Relaxed structures: P6/mmm NbAu2(11-20) on P42/nmc ZrO2(001)

3 cells of NbAu2(11-20) on 5 of ZrO2(001), with [0001] along [120]; the film is strained by −0.2% and −1.9% in the plane and +0.9% along its normal. The learned potential PET-MAD placed the film on the substrate, for up to three pairs of terminations. DFT then relaxed up to 6 Å on each side of the interface, with the rest of the substrate held and the rest of the film rigid, and the same atoms of each slab alone.

The interface (30 Au, 15 Nb, 70 O and 35 Zr atoms), relaxed in r2SCAN+rVV10:
150
Lattice="3.5958 7.1917 0 -7.1917 3.5958 0 0 0 43.2" pbc="T T F"
O -5.412 3.603 7.087
O -1.817 3.603 7.087
O 1.779 3.603 7.087
O -1.817 7.199 7.087
O 1.779 7.199 7.087
Zr -1.815 1.804 8.034
Zr -5.41 5.4 8.034
Zr -1.815 5.4 8.034
Zr 1.781 5.4 8.034
Zr -1.815 8.995 8.034
O -3.612 1.808 8.972
O -0.016 1.808 8.972
O -3.612 5.404 8.972
O -0.016 5.404 8.972
O -3.612 9 8.972
O -5.41 3.605 9.704
O -1.815 3.605 9.704
O 1.781 3.605 9.704
O -1.815 7.201 9.704
O 1.781 7.201 9.704
Zr -3.615 3.597 10.674
Zr -0.019 3.597 10.674
Zr -3.615 7.193 10.674
Zr -0.019 7.193 10.674
Zr 3.577 7.193 10.674
O -0.006 1.799 11.679
O -3.602 5.395 11.679
O -0.006 5.395 11.679
O -3.602 8.991 11.679
O -0.006 8.991 11.679
O -5.395 3.596 12.284
O -1.799 3.596 12.284
O 1.796 3.596 12.284
O -1.8 7.192 12.284
O 1.796 7.192 12.284
Zr -1.798 1.798 13.294
Zr -5.394 5.394 13.294
Zr -1.798 5.394 13.294
Zr 1.798 5.394 13.294
Zr -1.798 8.99 13.294
O -3.596 1.798 14.335
O 0 1.798 14.335
O -3.596 5.394 14.335
O 0 5.394 14.335
O -3.596 8.99 14.335
O -5.394 3.596 14.853
O -1.798 3.596 14.853
O 1.798 3.596 14.853
O -1.798 7.192 14.853
O 1.798 7.192 14.853
Zr 0 0 15.894
Zr -3.596 3.596 15.894
Zr 0 3.596 15.894
Zr -3.596 7.192 15.894
Zr 0 7.192 15.894
O -3.596 1.798 16.935
O 0 1.798 16.935
O -3.596 5.394 16.935
O 0 5.394 16.935
O -3.596 8.99 16.935
O -5.394 3.596 17.454
O -1.798 3.596 17.454
O 1.798 3.596 17.454
O -1.798 7.192 17.454
O 1.798 7.192 17.454
Zr -1.798 1.798 18.495
Zr -5.394 5.394 18.495
Zr -1.798 5.394 18.495
Zr 1.798 5.394 18.495
Zr -1.798 8.99 18.495
O 0.007 1.806 19.495
O -3.608 5.397 19.547
O -0.001 5.42 19.499
O 0.006 8.967 19.526
O -3.597 8.974 19.57
O -1.815 7.188 19.97
O -5.391 3.576 20.105
O -1.81 3.608 20.062
O 1.778 3.603 20.099
O 1.823 7.179 20.128
Zr -0.031 7.197 21.028
Zr -3.58 3.618 21.142
Zr -0.032 3.556 21.105
Zr -3.598 7.202 21.079
Zr -7.163 3.582 21.152
O -0.173 1.769 22.021
O -3.583 5.413 22.14
O 0.043 5.395 22.061
O -0.047 8.987 22.117
O -3.616 8.989 22.272
O -1.801 7.198 22.413
O -1.811 3.602 22.689
O -5.428 3.654 22.763
O -5.339 7.143 22.803
O 1.708 7.189 22.957
Zr -1.698 5.494 23.553
Zr -1.742 8.907 23.583
Zr -1.758 1.854 23.766
Zr 1.761 5.345 23.791
Zr -5.242 5.379 23.844
O 0.073 2.021 24.472
O -3.693 2.272 24.648
O -0.02 5.056 24.558
O -3.32 5.066 24.725
O -1.562 7.207 24.853
Au -3.411 9.657 25.862
Au -4.758 7.36 26.451
Nb -4.085 2.522 26.592
Au -1.286 2.633 26.664
Au -5.995 4.855 26.703
Nb -3.186 4.969 26.733
Au 1.4 7.298 26.687
Nb -1.886 7.419 26.727
Au 0.01 4.983 26.762
Au -2.586 9.27 28.797
Nb 0.599 3.172 28.939
Nb -0.677 0.849 29.024
Au -2.454 3.204 29.028
Au -1.297 5.626 29.002
Nb 1.715 5.588 29.034
Au -3.708 6.836 28.963
Au -0.091 8.022 28.956
Au -4.846 4.386 29.062
Nb -4.263 2.603 31.317
Au -1.268 2.609 31.315
Au -6.055 5.002 31.316
Nb -3.065 5 31.317
Au -0.069 5.007 31.315
Au -4.856 7.4 31.316
Nb -1.866 7.397 31.317
Au 1.129 7.404 31.315
Au -3.657 9.797 31.316
Au -2.446 3.197 33.631
Au -4.879 4.414 33.632
Au -1.248 5.594 33.631
Au -3.681 6.811 33.632
Au -0.049 7.991 33.631
Au -2.482 9.209 33.632
Nb -0.671 0.807 33.737
Nb 0.528 3.204 33.737
Nb 1.726 5.601 33.737
Nb -4.262 2.606 35.797
Nb -3.064 5.004 35.797
Nb -1.865 7.401 35.797
Au -1.342 2.654 36.121
Au -5.978 4.97 36.12
Au -0.143 5.052 36.121
Au -4.779 7.367 36.12
Au 1.056 7.449 36.121
Au -3.581 9.764 36.12

The strained slab of P6/mmm NbAu2(11-20) alone (30 Au and 15 Nb atoms), relaxed in r2SCAN+rVV10:
45
Lattice="3.5958 7.1917 0 -7.1917 3.5958 0 0 0 23.04" pbc="T T F"
Au -1.393 2.648 6.735
Au -6.043 4.972 6.737
Au -0.193 5.044 6.737
Au -4.844 7.37 6.737
Au 1.006 7.441 6.737
Au -3.644 9.766 6.736
Nb -4.316 2.612 7.059
Nb -3.117 5.009 7.058
Nb -1.92 7.403 7.059
Nb -0.72 0.811 9.067
Nb 0.478 3.208 9.071
Nb 1.678 5.608 9.07
Au -2.499 3.199 9.207
Au -4.935 4.417 9.207
Au -1.3 5.596 9.207
Au -3.736 6.814 9.207
Au -0.102 7.994 9.207
Au -2.538 9.211 9.207
Nb -4.317 2.606 11.524
Au -1.322 2.612 11.523
Au -6.108 5.005 11.523
Nb -3.118 5.003 11.524
Au -0.123 5.01 11.523
Au -4.91 7.403 11.523
Nb -1.92 7.4 11.524
Au 1.075 7.407 11.523
Au -3.711 9.8 11.523
Au -2.5 3.2 13.838
Au -4.933 4.417 13.84
Au -1.301 5.597 13.838
Au -3.734 6.814 13.84
Au -0.103 7.994 13.838
Au -2.536 9.212 13.84
Nb -0.725 0.81 13.945
Nb 0.474 3.207 13.945
Nb 1.672 5.604 13.945
Nb -4.316 2.609 16.005
Nb -3.117 5.007 16.005
Nb -1.919 7.404 16.005
Au -1.395 2.657 16.328
Au -6.032 4.973 16.328
Au -0.197 5.055 16.328
Au -4.833 7.37 16.328
Au 1.002 7.452 16.328
Au -3.635 9.767 16.328
